Relaxed structures from a DFT study of the hcp Ru(0001) / 14.7 O atoms per nm² / CsCl-type NiAl(110) junction

They can include metastable forms and reference structures, such as a clean host or a free molecule. Learned potentials proposed many of the starting structures, and made any amorphous part.

The stack (Al37Ni37O12Ru65), relaxed in r2SCAN under constraints:
151
Lattice="7.0849 0 0 2.4468 11.5407 0 0 0 36" pbc="T T F"
Ru 3.029 0.592 6.5
Ru 0.493 1.479 6.5
Ru 5.041 2.367 6.5
Ru 2.504 3.255 6.5
Ru 7.052 4.143 6.5
Ru 4.515 5.03 6.5
Ru 1.979 5.918 6.5
Ru 6.527 6.806 6.5
Ru 3.99 7.694 6.5
Ru 8.538 8.581 6.5
Ru 6.001 9.469 6.5
Ru 3.465 10.357 6.5
Ru 8.013 11.245 6.5
Ru 0.003 0 8.635
Ru 4.551 0.888 8.635
Ru 2.014 1.776 8.635
Ru 6.562 2.663 8.635
Ru 4.026 3.551 8.635
Ru 1.489 4.439 8.635
Ru 6.037 5.327 8.635
Ru 3.5 6.214 8.635
Ru 8.048 7.102 8.635
Ru 5.512 7.99 8.635
Ru 2.975 8.878 8.635
Ru 7.523 9.765 8.635
Ru 4.986 10.653 8.635
Ru 3.028 0.593 10.775
Ru 0.495 1.48 10.773
Ru 5.041 2.37 10.775
Ru 2.507 3.259 10.774
Ru 7.051 4.147 10.779
Ru 4.521 5.026 10.768
Ru 1.973 5.916 10.774
Ru 6.527 6.8 10.768
Ru 3.987 7.688 10.771
Ru 8.526 8.583 10.766
Ru 5.998 9.476 10.765
Ru 3.465 10.373 10.766
Ru 8.013 11.247 10.778
Ru 4.554 0.884 12.902
Ru 2.013 1.769 12.908
Ru 6.568 2.654 12.9
Ru 4.038 3.551 12.935
Ru 1.486 4.437 12.93
Ru 6.027 5.322 12.937
Ru 3.501 6.185 12.907
Ru 8.056 7.105 12.92
Ru 5.512 7.985 12.909
Ru 2.959 8.899 12.878
Ru 7.525 9.78 12.925
Ru 4.979 10.667 12.932
Ru 7.079 0.014 12.951
Ru 3.921 7.705 14.877
Ru 3.03 0.601 15.025
Ru 5.076 2.333 15.006
Ru 2.514 3.222 14.984
Ru 7.026 4.112 14.984
Ru 1.98 5.954 15.012
Ru 6.563 6.774 14.961
Ru 8.584 8.58 14.951
Ru 5.982 9.493 14.976
Ru 3.442 10.325 14.986
Ru 0.515 1.503 15.058
Ru 4.528 5.051 15.059
Ru 8.019 11.228 15.092
Al 5.185 7.858 16.965
Ni 6.466 2.775 17.118
Ni 4.039 3.348 17.078
O 6.563 6.834 17.055
Ni 4.543 1.011 17.159
Ni 2.094 1.798 17.155
Al 1.426 4.047 17.176
O 4.474 5.213 17.275
O 1.878 5.795 17.315
O 5.858 9.48 17.298
Al 7.032 0.434 17.372
Al 7.542 10.058 17.377
Al 5.013 11.061 17.363
O 3.367 10.409 17.653
O 8.34 8.582 17.989
O 3.957 7.647 18.162
Al 7.827 6.846 18.283
Al 5.699 4.687 18.524
Al 3.309 5.998 18.457
Al 2.879 8.964 18.497
Ni 0.601 2.114 19.135
Ni 2.788 3.202 19.122
Ni 5.446 0.196 19.216
Ni 5.224 2.488 19.195
Ni 3.107 0.889 19.267
O 6.809 5.802 19.316
O 2.04 6.638 19.606
O 4.367 5.371 19.785
O 5.877 9.044 20.121
O 2.951 9 20.232
Al 6.585 10.592 20.763
Al 4.343 3.977 21.004
Al 6.764 0.876 21.064
Al 6.815 5.681 21.114
Al 1.968 2.395 21.165
Al 2.168 7.482 21.156
Al 4.465 9.003 21.216
Ni 4.359 1.52 21.286
Ni 6.659 3.243 21.254
Ni 2 4.771 21.312
Ni 8.897 10.121 21.31
Ni 2.012 0.038 21.397
Ni 6.866 8.079 21.447
Ni 4.46 6.502 21.494
Ni 8.004 6.538 23.116
Ni 0.82 1.573 23.238
Al 5.563 2.374 23.223
Ni 3.225 3.21 23.195
Al 7.923 4.031 23.218
Ni 5.571 4.806 23.159
Al 3.21 5.647 23.247
Ni 5.599 9.853 23.238
Al 3.243 10.631 23.231
Ni 7.949 11.454 23.178
Al 3.191 0.756 23.265
Al 5.653 7.313 23.303
Ni 3.338 8.108 23.253
Al 8.017 9.005 23.258
Al 6.749 0.726 25.235
Ni 4.394 1.551 25.235
Al 2.038 2.375 25.235
Ni 6.767 3.199 25.235
Al 4.412 4.024 25.235
Ni 2.056 4.848 25.235
Al 6.786 5.672 25.235
Ni 4.43 6.497 25.235
Al 2.074 7.321 25.235
Ni 6.804 8.145 25.235
Al 4.448 8.97 25.235
Ni 2.093 9.794 25.235
Al 6.822 10.618 25.235
Ni 4.467 11.443 25.235
Al 3.207 0.726 27.252
Ni 0.851 1.551 27.252
Al 5.58 2.375 27.252
Ni 3.225 3.199 27.252
Al 0.869 4.024 27.252
Ni 5.599 4.848 27.252
Al 3.243 5.672 27.252
Ni 7.972 6.497 27.252
Al 5.617 7.321 27.252
Ni 3.261 8.145 27.252
Al 7.991 8.97 27.252
Ni 5.635 9.794 27.252
Al 3.28 10.618 27.252
Ni 8.009 11.443 27.252

The stack (Al37Ni37O12Ru66), relaxed in r2SCAN under constraints:
152
Lattice="7.0849 0 0 2.4468 11.5407 0 0 0 36" pbc="T T F"
Ru 3.029 0.592 6.5
Ru 0.493 1.479 6.5
Ru 5.041 2.367 6.5
Ru 2.504 3.255 6.5
Ru 7.052 4.143 6.5
Ru 4.515 5.03 6.5
Ru 1.979 5.918 6.5
Ru 6.527 6.806 6.5
Ru 3.99 7.694 6.5
Ru 8.538 8.581 6.5
Ru 6.001 9.469 6.5
Ru 3.465 10.357 6.5
Ru 8.013 11.245 6.5
Ru 0.003 0 8.635
Ru 4.551 0.888 8.635
Ru 2.014 1.776 8.635
Ru 6.562 2.663 8.635
Ru 4.026 3.551 8.635
Ru 1.489 4.439 8.635
Ru 6.037 5.327 8.635
Ru 3.5 6.214 8.635
Ru 8.048 7.102 8.635
Ru 5.512 7.99 8.635
Ru 2.975 8.878 8.635
Ru 7.523 9.765 8.635
Ru 4.986 10.653 8.635
Ru 3.033 0.595 10.781
Ru 0.497 1.479 10.78
Ru 5.042 2.367 10.776
Ru 2.52 3.247 10.767
Ru 7.048 4.135 10.77
Ru 4.521 5.016 10.772
Ru 1.975 5.915 10.764
Ru 6.516 6.802 10.773
Ru 3.988 7.697 10.77
Ru 8.533 8.595 10.766
Ru 5.998 9.479 10.779
Ru 3.465 10.368 10.779
Ru 8.015 11.252 10.774
Ru 0.009 0.001 12.941
Ru 4.562 0.895 12.931
Ru 2.027 1.796 12.935
Ru 6.562 2.642 12.912
Ru 1.5 4.415 12.87
Ru 6.037 5.33 12.939
Ru 3.505 6.2 12.891
Ru 8.038 7.119 12.855
Ru 5.507 7.995 12.912
Ru 2.964 8.883 12.899
Ru 7.528 9.775 12.935
Ru 4.975 10.667 12.93
Ru 4.04 3.54 12.952
Ru 1.967 5.936 14.883
Ru 3.054 0.663 15.03
Ru 7.105 4.122 14.973
Ru 6.522 6.823 14.982
Ru 3.984 7.669 14.961
Ru 8.54 8.558 14.973
Ru 5.981 9.468 15.002
Ru 3.422 10.333 15.025
Ru 0.529 1.465 15.085
Ru 5.062 2.355 15.11
Ru 2.533 3.293 15.059
Ru 4.512 5.044 15.053
Ru 8.031 11.245 15.069
Ni 4.962 10.929 16.916
Al 6.47 5.201 17.132
Ni 0.04 0.133 17.164
Ni 4.476 0.916 17.206
Ni 2.065 1.814 17.151
Ru 6.684 2.639 17.197
Ni 4.196 3.399 17.188
Al 2.58 6.245 17.204
Al 5.034 8.447 17.296
Al 7.532 9.981 17.255
O 3.459 7.658 17.839
O 6.751 8.491 17.903
O 8.018 5.867 17.964
O 3.142 4.815 18.197
O 8.888 10.147 18.42
O 5.657 6.145 18.458
O 4.529 9.804 18.494
Al 1.508 3.968 18.565
Al 7.093 7.168 19.017
Al 2.879 8.874 19.012
Ni 5.655 0.491 19.341
Ni 0.842 1.629 19.257
Ni 3.366 1.939 19.328
Al 4.57 5.002 19.266
Al 5.399 11.187 19.305
Ni 5.716 2.933 19.431
O 8.682 7.578 19.798
O 1.383 4.673 20.276
O 3.789 6.154 20.46
O 6.136 7.842 20.459
O 3.596 8.857 20.627
Al 2.042 6.208 21.024
Al 6.908 4.234 21.251
Ni 4.258 0.106 21.406
Al 1.974 1.074 21.373
Al 4.435 2.552 21.412
Al 4.545 7.562 21.384
Ni 6.727 1.826 21.465
Al 6.733 9.26 21.509
Al 9.086 11.014 21.456
Ni 2.214 3.389 21.571
Ni 4.485 10.291 21.64
Ni 4.64 4.914 21.733
Ni 1.927 8.58 21.735
Ni 6.811 6.628 21.874
Ni 0.792 0.245 23.487
Al 5.52 1.039 23.495
Ni 3.177 1.888 23.477
Al 0.834 2.7 23.479
Ni 5.601 3.483 23.492
Al 3.189 4.346 23.546
Ni 7.951 5.176 23.478
Ni 3.2 6.833 23.471
Ni 5.521 8.455 23.544
Ni 7.956 10.118 23.512
Al 5.618 10.974 23.547
Al 5.537 5.972 23.645
Al 7.95 7.66 23.611
Al 3.229 9.321 23.572
Ni 4.334 0.245 25.54
Al 1.978 1.07 25.54
Ni 6.707 1.894 25.54
Al 4.352 2.718 25.54
Ni 1.996 3.543 25.54
Al 6.726 4.367 25.54
Ni 4.37 5.191 25.54
Al 2.014 6.016 25.54
Ni 6.744 6.84 25.54
Al 4.388 7.664 25.54
Ni 2.033 8.489 25.54
Al 6.762 9.313 25.54
Ni 4.407 10.137 25.54
Al 9.136 10.962 25.54
Ni 0.791 0.245 27.557
Al 5.52 1.07 27.557
Ni 3.165 1.894 27.557
Al 0.809 2.718 27.557
Ni 5.539 3.543 27.557
Al 3.183 4.367 27.557
Ni 7.912 5.191 27.557
Al 5.557 6.016 27.557
Ni 3.201 6.84 27.557
Al 7.931 7.664 27.557
Ni 5.575 8.489 27.557
Al 3.22 9.313 27.557
Ni 7.949 10.137 27.557
Al 5.593 10.962 27.557

The stack (Al39Ni39O12Ru65), relaxed in r2SCAN under constraints:
155
Lattice="7.0849 0 0 2.4468 11.5407 0 0 0 36" pbc="T T F"
Ru 3.029 0.592 6.5
Ru 0.493 1.479 6.5
Ru 5.041 2.367 6.5
Ru 2.504 3.255 6.5
Ru 7.052 4.143 6.5
Ru 4.515 5.03 6.5
Ru 1.979 5.918 6.5
Ru 6.527 6.806 6.5
Ru 3.99 7.694 6.5
Ru 8.538 8.581 6.5
Ru 6.001 9.469 6.5
Ru 3.465 10.357 6.5
Ru 8.013 11.245 6.5
Ru 0.003 0 8.635
Ru 4.551 0.888 8.635
Ru 2.014 1.776 8.635
Ru 6.562 2.663 8.635
Ru 4.026 3.551 8.635
Ru 1.489 4.439 8.635
Ru 6.037 5.327 8.635
Ru 3.5 6.214 8.635
Ru 8.048 7.102 8.635
Ru 5.512 7.99 8.635
Ru 2.975 8.878 8.635
Ru 7.523 9.765 8.635
Ru 4.986 10.653 8.635
Ru 3.034 0.6 10.791
Ru 0.496 1.476 10.785
Ru 5.043 2.365 10.787
Ru 2.512 3.248 10.776
Ru 7.049 4.135 10.776
Ru 4.518 5.012 10.766
Ru 1.971 5.908 10.774
Ru 6.526 6.795 10.754
Ru 3.974 7.694 10.758
Ru 8.533 8.588 10.761
Ru 6.005 9.493 10.758
Ru 3.461 10.372 10.762
Ru 8.015 11.253 10.793
Ru 5.512 8.01 12.825
Ru 4.551 0.879 12.936
Ru 2.023 1.764 12.94
Ru 6.555 2.667 12.937
Ru 1.477 4.406 12.9
Ru 6.052 5.317 12.902
Ru 3.492 6.18 12.884
Ru 8.04 7.108 12.913
Ru 2.954 8.903 12.885
Ru 7.533 9.78 12.913
Ru 4.979 10.679 12.94
Ru 7.069 0.014 12.973
Ru 4.026 3.516 12.964
Ru 3.955 7.688 14.847
Ru 1.931 5.88 14.94
Ru 6.496 6.828 14.931
Ru 6.001 9.506 14.934
Ru 0.516 1.542 15.047
Ru 2.485 3.246 15.045
Ru 4.568 5.01 14.983
Ru 8.569 8.567 15.002
Ru 3.462 10.311 14.991
Ru 3.043 0.595 15.105
Ru 5.075 2.334 15.084
Ru 7.056 4.154 15.06
Ru 7.985 11.189 15.161
Ni 5.255 8.238 16.733
Al 3.388 6.399 16.947
Al 7.015 0.43 17.194
Ni 2.033 1.811 17.248
Al 4 3.259 17.228
Al 7.533 6.854 17.189
Ni 6.568 2.742 17.308
O 4.476 5.024 17.281
Ni 4.562 0.899 17.356
Ni 1.429 4.102 17.351
O 8.414 8.444 17.426
Al 5.099 10.923 17.363
Al 7.595 10.028 17.681
O 3.384 10.479 17.782
O 1.886 5.955 17.883
O 3.895 7.635 18.14
O 5.964 9.432 18.199
O 6.292 6.671 18.478
Al 5.454 5.07 18.812
Al 2.539 8.643 18.796
Al 5.291 8.088 19.224
O 8.613 10.087 19.307
Ni 0.606 1.739 19.377
Ni 5.296 2.635 19.432
Ni 2.72 3.179 19.383
Ni 2.988 0.89 19.487
Al 3.251 10.988 19.618
Ni 5.356 0.301 19.665
Ni 7.428 4.057 19.738
Al 2.12 5.734 19.667
O 3.905 5.333 19.828
O 1.885 7.485 19.986
O 3.942 9.269 19.95
O 5.605 7.375 20.782
Al 6.327 1.3 21.55
Al 1.583 2.82 21.526
Al 3.928 4.496 21.495
Al 6.321 11.146 21.536
Ni 3.967 2.059 21.568
Ni 1.531 0.425 21.697
Al 6.42 6.059 21.674
Al 8.704 7.782 21.734
Ni 6.214 3.699 21.768
Al 3.989 9.495 21.772
Ni 8.661 10.364 21.791
Ni 1.493 5.16 21.889
Ni 4 7.033 22.039
Ni 6.403 8.756 21.981
Ni 5.093 0.443 23.676
Al 2.757 1.24 23.664
Ni 7.47 2.039 23.653
Al 5.076 2.855 23.69
Ni 2.732 3.672 23.668
Ni 5.121 5.316 23.678
Al 2.744 6.122 23.735
Ni 7.482 6.955 23.719
Ni 2.804 8.636 23.7
Ni 5.194 10.34 23.704
Al 2.815 11.138 23.709
Al 7.437 4.461 23.791
Al 5.173 7.834 23.836
Al 7.573 9.51 23.776
Ni 1.553 0.392 25.73
Al 6.282 1.216 25.73
Ni 3.927 2.041 25.73
Al 1.571 2.865 25.73
Ni 6.3 3.689 25.73
Al 3.945 4.514 25.73
Ni 1.589 5.338 25.73
Al 6.319 6.162 25.73
Ni 3.963 6.987 25.73
Al 8.692 7.811 25.73
Ni 6.337 8.635 25.73
Al 3.981 9.46 25.73
Ni 8.711 10.284 25.73
Al 6.355 11.108 25.73
Ni 5.095 0.392 27.747
Al 2.74 1.216 27.747
Ni 7.469 2.041 27.747
Al 5.114 2.865 27.747
Ni 2.758 3.689 27.747
Al 7.487 4.514 27.747
Ni 5.132 5.338 27.747
Al 2.776 6.162 27.747
Ni 7.506 6.987 27.747
Al 5.15 7.811 27.747
Ni 2.794 8.635 27.747
Al 7.524 9.46 27.747
Ni 5.168 10.284 27.747
Al 2.813 11.108 27.747

The stack (Al37Ni37O12Ru64), relaxed in r2SCAN under constraints:
150
Lattice="7.0849 0 0 2.4468 11.5407 0 0 0 36" pbc="T T F"
Ru 3.029 0.592 6.5
Ru 0.493 1.479 6.5
Ru 5.041 2.367 6.5
Ru 2.504 3.255 6.5
Ru 7.052 4.143 6.5
Ru 4.515 5.03 6.5
Ru 1.979 5.918 6.5
Ru 6.527 6.806 6.5
Ru 3.99 7.694 6.5
Ru 8.538 8.581 6.5
Ru 6.001 9.469 6.5
Ru 3.465 10.357 6.5
Ru 8.013 11.245 6.5
Ru 0.003 0 8.635
Ru 4.551 0.888 8.635
Ru 2.014 1.776 8.635
Ru 6.562 2.663 8.635
Ru 4.026 3.551 8.635
Ru 1.489 4.439 8.635
Ru 6.037 5.327 8.635
Ru 3.5 6.214 8.635
Ru 8.048 7.102 8.635
Ru 5.512 7.99 8.635
Ru 2.975 8.878 8.635
Ru 7.523 9.765 8.635
Ru 4.986 10.653 8.635
Ru 3.033 0.585 10.77
Ru 0.498 1.475 10.767
Ru 5.039 2.365 10.767
Ru 2.509 3.257 10.764
Ru 7.054 4.154 10.764
Ru 4.522 5.032 10.769
Ru 1.973 5.928 10.771
Ru 6.528 6.81 10.77
Ru 3.982 7.697 10.768
Ru 8.53 8.588 10.779
Ru 6 9.476 10.779
Ru 3.472 10.362 10.772
Ru 8.013 11.238 10.778
Ru 0.013 0.006 12.923
Ru 4.552 0.882 12.909
Ru 2.021 1.766 12.891
Ru 6.564 2.674 12.867
Ru 4.034 3.543 12.92
Ru 1.499 4.449 12.91
Ru 6.036 5.326 12.922
Ru 3.483 6.195 12.89
Ru 5.512 8.02 12.914
Ru 2.982 8.906 12.914
Ru 7.485 9.755 12.939
Ru 5.026 10.637 12.937
Ru 8.058 7.111 12.951
Ru 3.927 7.712 14.895
Ru 3.031 0.601 15.013
Ru 0.483 1.498 14.966
Ru 5.087 2.378 15.008
Ru 2.525 3.203 14.968
Ru 7.031 4.136 14.967
Ru 4.5 5.062 14.978
Ru 6.545 6.802 14.974
Ru 8.564 8.587 14.982
Ru 3.516 10.358 15.005
Ru 8.039 11.257 15.033
Ru 2.015 5.978 15.052
Al 5.292 8.125 16.898
Ni 1.97 1.802 17.029
Ni 1.485 4.262 17.022
Ni 4.504 0.992 17.104
Ni 6.68 2.695 17.113
Al 6.967 0.368 17.216
Al 3.939 3.288 17.18
O 2.07 6.068 17.223
Al 7.471 10.106 17.177
O 4.44 5.034 17.344
Al 6.229 4.996 17.276
O 6.475 6.799 17.275
O 3.442 10.497 17.534
O 5.865 9.617 17.59
O 8.4 8.623 17.674
O 4.037 7.781 18.099
Al 5.062 11.172 18.155
Al 7.948 6.95 18.297
Al 2.876 9.054 18.31
Al 3.51 6.121 18.433
Ni 0.668 1.68 19.117
Ni 3.155 1.974 19.08
Ni 7.522 4.074 19.112
Ni 5.3 0.381 19.191
Ni 5.474 2.728 19.184
O 2.185 6.524 19.584
O 4.643 5.729 19.873
O 7.067 7.402 19.888
O 4.863 10.536 19.893
O 2.582 9.08 20.045
Al 6.389 5.833 20.571
Al 4.169 4.221 20.883
Al 1.683 7.664 20.922
Al 6.417 10.938 20.906
Al 1.804 2.772 20.969
Ni 1.68 0.405 21.15
Al 6.489 1.147 21.081
Al 4.099 9.345 21.078
Ni 4.188 1.822 21.197
Ni 1.744 5.112 21.159
Ni 8.696 10.333 21.198
Ni 6.53 3.539 21.256
Ni 6.399 8.517 21.328
Ni 4.17 6.92 21.402
Ni 3.01 3.54 23.039
Ni 5.376 5.156 23.041
Ni 5.281 0.212 23.09
Al 2.952 1.044 23.111
Ni 0.637 1.876 23.097
Al 7.727 4.347 23.13
Al 2.959 5.96 23.132
Ni 7.722 6.809 23.062
Ni 2.978 8.425 23.095
Al 7.731 9.288 23.13
Ni 5.371 10.108 23.083
Al 3.013 10.939 23.108
Al 5.338 2.688 23.152
Al 5.37 7.627 23.208
Ni 1.781 0.196 25.121
Al 6.51 1.02 25.121
Ni 4.154 1.844 25.121
Al 1.799 2.669 25.121
Ni 6.528 3.493 25.121
Al 4.173 4.317 25.121
Ni 1.817 5.142 25.121
Al 6.546 5.966 25.121
Ni 4.191 6.79 25.121
Al 1.835 7.615 25.121
Ni 6.565 8.439 25.121
Al 4.209 9.263 25.121
Ni 8.938 10.088 25.121
Al 6.583 10.912 25.121
Ni 5.323 0.196 27.138
Al 2.967 1.02 27.138
Ni 0.612 1.844 27.138
Al 5.341 2.669 27.138
Ni 2.986 3.493 27.138
Al 7.715 4.317 27.138
Ni 5.36 5.142 27.138
Al 3.004 5.966 27.138
Ni 7.733 6.79 27.138
Al 5.378 7.615 27.138
Ni 3.022 8.439 27.138
Al 7.752 9.263 27.138
Ni 5.396 10.088 27.138
Al 3.04 10.912 27.138

The stack (Al39Ni39O12Ru65), relaxed in r2SCAN under constraints:
155
Lattice="7.0849 0 0 2.4468 11.5407 0 0 0 36" pbc="T T F"
Ru 3.029 0.592 6.5
Ru 0.493 1.479 6.5
Ru 5.041 2.367 6.5
Ru 2.504 3.255 6.5
Ru 7.052 4.143 6.5
Ru 4.515 5.03 6.5
Ru 1.979 5.918 6.5
Ru 6.527 6.806 6.5
Ru 3.99 7.694 6.5
Ru 8.538 8.581 6.5
Ru 6.001 9.469 6.5
Ru 3.465 10.357 6.5
Ru 8.013 11.245 6.5
Ru 0.003 0 8.635
Ru 4.551 0.888 8.635
Ru 2.014 1.776 8.635
Ru 6.562 2.663 8.635
Ru 4.026 3.551 8.635
Ru 1.489 4.439 8.635
Ru 6.037 5.327 8.635
Ru 3.5 6.214 8.635
Ru 8.048 7.102 8.635
Ru 5.512 7.99 8.635
Ru 2.975 8.878 8.635
Ru 7.523 9.765 8.635
Ru 4.986 10.653 8.635
Ru 3.026 0.592 10.784
Ru 0.494 1.482 10.784
Ru 5.037 2.367 10.772
Ru 2.504 3.251 10.775
Ru 7.055 4.14 10.771
Ru 4.513 5.027 10.774
Ru 1.974 5.92 10.772
Ru 6.522 6.814 10.769
Ru 3.991 7.699 10.77
Ru 8.537 8.585 10.775
Ru 5.996 9.469 10.775
Ru 3.463 10.356 10.781
Ru 8.004 11.247 10.787
Ru 4.547 0.902 12.926
Ru 2.013 1.769 12.931
Ru 6.543 2.669 12.896
Ru 4.024 3.546 12.908
Ru 1.49 4.434 12.91
Ru 6.048 5.324 12.888
Ru 3.495 6.223 12.901
Ru 8.036 7.106 12.897
Ru 5.495 7.994 12.923
Ru 2.977 8.871 12.912
Ru 7.507 9.763 12.911
Ru 4.997 10.649 12.926
Ru 2.448 11.538 12.899
Ru 3.013 0.568 15.039
Ru 0.45 1.479 15.016
Ru 2.497 3.263 14.992
Ru 7.047 4.131 14.995
Ru 4.527 5.058 14.963
Ru 1.975 5.936 15.003
Ru 6.501 6.812 14.976
Ru 3.989 7.698 14.993
Ru 8.535 8.62 15.001
Ru 3.429 10.336 15.031
Ru 7.989 11.223 15.041
Ru 5.046 2.348 15.052
Ru 5.98 9.471 15.054
Ni 1.416 0.316 17.049
Ni 6.006 1.049 17.084
Al 3.157 4.97 17.119
Ni 8.987 10.116 17.08
Al 6.077 4.955 17.192
Al 8.21 7.266 17.154
Ni 6.571 10.855 17.162
Al 0.776 2.699 17.312
Al 4.529 9.512 17.327
Al 3.606 1.75 17.381
O 2.534 3.266 17.441
O 6.646 6.601 17.82
O 4.599 4.791 18.201
O 2.185 6.105 18.325
O 7.213 4.028 18.356
O 8.712 8.522 18.432
O 4.382 8.104 18.459
Ni 2.654 0.019 19.003
Ni 0.086 0.213 18.958
Ni 4.914 0.493 19.151
Al 7.531 9.731 19.186
Al 5.76 7.165 19.265
Al 2.946 7.514 19.329
Al 1.084 5.066 19.402
Al 4.305 4.401 19.917
Ni 6.074 2.266 20.134
O 6.588 8.505 20.111
Ni 3.589 2.006 20.238
O 2.493 4.418 20.216
O 4.442 6.346 20.236
O 7.102 6.081 20.362
Ni 3.661 10.377 20.404
Ni 1.334 1.325 20.475
O 2.075 7.713 20.891
Al 7.39 7.589 21.524
Al 4.961 1.063 21.937
Al 2.498 4.272 22.045
Al 2.58 9.173 22.047
Al 5.112 11.134 21.958
Ni 0.099 0.117 22.142
Al 7.28 2.682 22.117
Ni 4.932 3.547 22.106
Al 4.818 6.054 22.072
Ni 7.185 5.135 22.241
Ni 5.012 8.707 22.203
Ni 7.392 10.184 22.265
Ni 2.592 1.935 22.401
Ni 2.534 6.677 22.487
Ni 6.19 6.987 23.828
Ni 3.707 0.288 24.123
Al 1.303 1.048 24.146
Ni 6.057 1.896 24.097
Ni 1.323 3.534 24.136
Al 6.04 4.404 24.139
Ni 3.672 5.208 24.116
Al 3.816 7.711 24.134
Ni 8.463 8.497 24.088
Al 6.139 9.382 24.148
Ni 3.763 10.156 24.123
Al 3.762 2.77 24.183
Al 1.277 5.985 24.205
Al 8.506 10.978 24.161
Ni 0.135 0.276 26.14
Al 4.865 1.1 26.14
Ni 2.509 1.925 26.14
Al 7.239 2.749 26.14
Ni 4.883 3.573 26.14
Al 2.527 4.398 26.14
Ni 7.257 5.222 26.14
Al 4.901 6.046 26.14
Ni 2.546 6.871 26.14
Al 7.275 7.695 26.14
Ni 4.92 8.519 26.14
Al 2.564 9.344 26.14
Ni 7.293 10.168 26.14
Al 4.938 10.992 26.14
Ni 3.678 0.276 28.157
Al 1.322 1.1 28.157
Ni 6.052 1.925 28.157
Al 3.696 2.749 28.157
Ni 1.341 3.573 28.157
Al 6.07 4.398 28.157
Ni 3.714 5.222 28.157
Al 1.359 6.046 28.157
Ni 6.088 6.871 28.157
Al 3.733 7.695 28.157
Ni 8.462 8.519 28.157
Al 6.106 9.344 28.157
Ni 3.751 10.168 28.157
Al 8.48 10.992 28.157

The stack (Al38Ni38O12Ru65), relaxed in r2SCAN under constraints:
153
Lattice="7.0849 0 0 2.4468 11.5407 0 0 0 36" pbc="T T F"
Ru 3.029 0.592 6.5
Ru 0.493 1.479 6.5
Ru 5.041 2.367 6.5
Ru 2.504 3.255 6.5
Ru 7.052 4.143 6.5
Ru 4.515 5.03 6.5
Ru 1.979 5.918 6.5
Ru 6.527 6.806 6.5
Ru 3.99 7.694 6.5
Ru 8.538 8.581 6.5
Ru 6.001 9.469 6.5
Ru 3.465 10.357 6.5
Ru 8.013 11.245 6.5
Ru 0.003 0 8.635
Ru 4.551 0.888 8.635
Ru 2.014 1.776 8.635
Ru 6.562 2.663 8.635
Ru 4.026 3.551 8.635
Ru 1.489 4.439 8.635
Ru 6.037 5.327 8.635
Ru 3.5 6.214 8.635
Ru 8.048 7.102 8.635
Ru 5.512 7.99 8.635
Ru 2.975 8.878 8.635
Ru 7.523 9.765 8.635
Ru 4.986 10.653 8.635
Ru 3.027 0.602 10.782
Ru 0.485 1.495 10.786
Ru 5.035 2.369 10.795
Ru 2.498 3.254 10.795
Ru 7.046 4.137 10.788
Ru 4.516 5.019 10.784
Ru 1.974 5.906 10.769
Ru 6.527 6.797 10.767
Ru 3.991 7.691 10.76
Ru 8.532 8.588 10.761
Ru 6.006 9.479 10.756
Ru 3.468 10.367 10.764
Ru 8.005 11.254 10.775
Ru 0.004 0.014 12.881
Ru 4.541 0.891 12.95
Ru 2 1.785 12.924
Ru 4.004 3.547 12.941
Ru 1.467 4.428 12.935
Ru 6.027 5.316 12.922
Ru 3.497 6.198 12.87
Ru 8.062 7.095 12.877
Ru 5.526 8.001 12.879
Ru 2.968 8.889 12.88
Ru 7.522 9.777 12.913
Ru 5.004 10.651 12.896
Ru 6.538 2.678 12.968
Ru 6.547 6.844 14.929
Ru 4.011 7.694 14.899
Ru 3.466 10.36 14.921
Ru 2 5.879 15.002
Ru 8.522 8.58 14.959
Ru 6.016 9.448 14.975
Ru 8.066 11.263 15.016
Ru 2.978 0.598 15.056
Ru 0.431 1.494 15.058
Ru 4.979 2.353 15.099
Ru 2.454 3.272 15.11
Ru 7.013 4.12 15.1
Ru 4.485 5.013 15.089
Al 5.16 6.516 17.039
Al 3.179 8.93 16.997
Al 6.714 11.374 17.136
Ni 6.074 1.389 17.25
Ni 3.288 2.109 17.245
Ni 0.895 2.995 17.234
Ni 5.295 3.747 17.241
Ni 2.938 4.576 17.22
Al 1.374 0.461 17.259
Al 8.169 6.464 17.269
O 8.772 8.186 17.737
O 6.473 9.734 17.792
O 3.794 10.325 17.95
O 4.267 7.809 17.968
O 6.597 6.305 18.113
O 2.212 5.821 18.558
Al 7.693 8.98 18.863
Al 5.091 9.452 18.997
Ni 6.104 2.751 19.344
Al 6.469 0.384 19.367
Ni 3.843 1.081 19.369
Ni 1.403 1.813 19.4
Ni 3.758 3.401 19.353
Al 6.059 5.146 19.417
Al 3.205 7.166 19.358
Ni 1.362 4.241 19.45
O 8.578 10.223 19.753
O 4.575 6.116 19.89
O 6.41 8.397 19.909
O 5.636 10.902 19.953
O 3.862 8.839 20.179
O 1.741 7.789 20.363
Al 2.501 9.505 21.163
Al 7.385 2.973 21.378
Al 7.251 7.746 21.357
Al 4.998 1.445 21.47
Ni 2.684 2.217 21.506
Al 2.583 4.575 21.505
Al 4.902 11.374 21.467
Ni 4.992 3.772 21.602
Ni 0.225 0.598 21.676
Ni 7.252 5.328 21.681
Al 4.909 6.219 21.653
Ni 7.339 10.537 21.675
Ni 4.913 8.656 21.844
Ni 2.524 6.918 21.94
Ni 3.74 10.41 23.445
Ni 3.738 0.533 23.498
Ni 6.156 7.149 23.519
Ni 8.484 8.766 23.466
Al 1.416 1.354 23.578
Ni 6.149 2.165 23.553
Al 3.754 2.977 23.567
Ni 1.363 3.772 23.561
Al 6.079 4.616 23.611
Ni 3.698 5.424 23.576
Al 6.158 9.62 23.568
Al 8.527 11.232 23.561
Al 8.396 6.226 23.676
Al 3.747 7.933 23.662
Ni 0.16 0.518 25.582
Al 4.889 1.342 25.582
Ni 2.533 2.166 25.582
Al 7.263 2.991 25.582
Ni 4.907 3.815 25.582
Al 2.552 4.639 25.582
Ni 7.281 5.464 25.582
Al 4.926 6.288 25.582
Ni 2.57 7.112 25.582
Al 7.299 7.937 25.582
Ni 4.944 8.761 25.582
Al 2.588 9.585 25.582
Ni 7.318 10.41 25.582
Al 4.962 11.234 25.582
Ni 3.702 0.518 27.599
Al 1.347 1.342 27.599
Ni 6.076 2.166 27.599
Al 3.72 2.991 27.599
Ni 1.365 3.815 27.599
Al 6.094 4.639 27.599
Ni 3.739 5.464 27.599
Al 1.383 6.288 27.599
Ni 6.112 7.112 27.599
Al 3.757 7.937 27.599
Ni 8.486 8.761 27.599
Al 6.131 9.585 27.599
Ni 3.775 10.41 27.599
Al 8.504 11.234 27.599
